Relaxed crystal structures

Tm3Pt (Pnma), no spin, relaxed in r2SCAN:
{"group": "Pnma", "cell": {"a": 6.899, "b": 9.411, "c": 6.382}, "sites": [["Tm", "4c", 0.0271, 0.25, 0.1271], ["Tm", "8d", 0.1798, 0.0615, 0.6853], ["Pt", "4c", 0.393, 0.25, 0.9566]]}
